Relaxed crystal structures

Mn2BeAl (P4/mmm), relaxed in r2SCAN:
{"group": "P4/mmm", "cell": {"a": 2.739, "c": 6.357}, "sites": [["Mn", "2h", 0.5, 0.5, 0.2236], ["Be", "1a", 0, 0, 0], ["Al", "1b", 0, 0, 0.5]]}

MnBe5 (F-43m), relaxed in r2SCAN:
{"group": "F-43m", "cell": {"a": 5.961}, "sites": [["Mn", "4a", 0, 0, 0], ["Be", "16e", 0.626, 0.626, 0.626], ["Be", "4c", 0.25, 0.25, 0.25]]}

Mn2Be17 (R-3m), relaxed in r2SCAN:
{"group": "R-3m", "cell": {"a": 7.207, "c": 10.701}, "sites": [["Mn", "6c", 0, 0, 0.3328], ["Be", "6c", 0, 0, 0.0993], ["Be", "9d", 0.5, 0, 0.5], ["Be", "18f", 0.3033, 0, 0], ["Be", "18h", 0.4971, 0.5029, 0.1557]]}

Mn2Be17 (R-3m), relaxed in PBE:
{"group": "R-3m", "cell": {"a": 7.177, "c": 10.626}, "sites": [["Mn", "6c", 0, 0, 0.3331], ["Be", "6c", 0, 0, 0.1007], ["Be", "9d", 0.5, 0, 0.5], ["Be", "18f", 0.3062, 0, 0], ["Be", "18h", 0.4965, 0.5035, 0.1554]]}

MnAl6 (Cmcm), relaxed in r2SCAN:
{"group": "Cmcm", "cell": {"a": 7.502, "b": 6.427, "c": 8.815}, "sites": [["Mn", "4c", 0, 0.4618, 0.25], ["Al", "8e", 0.3252, 0, 0], ["Al", "8f", 0, 0.1419, 0.1001], ["Al", "8g", 0.3165, 0.2889, 0.25]]}

Mn2Be17 (P-6m2), relaxed in r2SCAN:
{"group": "P-6m2", "cell": {"a": 4.133, "c": 10.859}, "sites": [["Mn", "2g", 0, 0, 0.1943], ["Be", "2g", 0, 0, 0.4022], ["Be", "6n", 0.4997, 0.5003, 0.3189], ["Be", "3j", 0.8364, 0.1636, 0], ["Be", "2h", "1/3", "2/3", 0.1267], ["Be", "2i", "2/3", "1/3", 0.1576], ["Be", "1d", "1/3", "2/3", 0.5], ["Be", "1f", "2/3", "1/3", 0.5]]}

Mn2Be17 (C2/m), relaxed in r2SCAN:
{"group": "C2/m", "cell": {"a": 10.189, "b": 4.147, "c": 8.087, "beta": 109.03}, "sites": [["Mn", "4i", 0.3363, 0, 0.3221], ["Be", "4i", 0.1007, 0, 0.1006], ["Be", "4i", 0.9043, 0, 0.204], ["Be", "4i", 0.2219, 0, 0.5494], ["Be", "4i", 0.5476, 0, 0.8966], ["Be", "4i", 0.6849, 0, 0.181], ["Be", "2c", 0, 0, 0.5], ["Be", "8j", 0.0883, 0.2538, 0.3395], ["Be", "4e", 0.25, 0.25, 0]]}
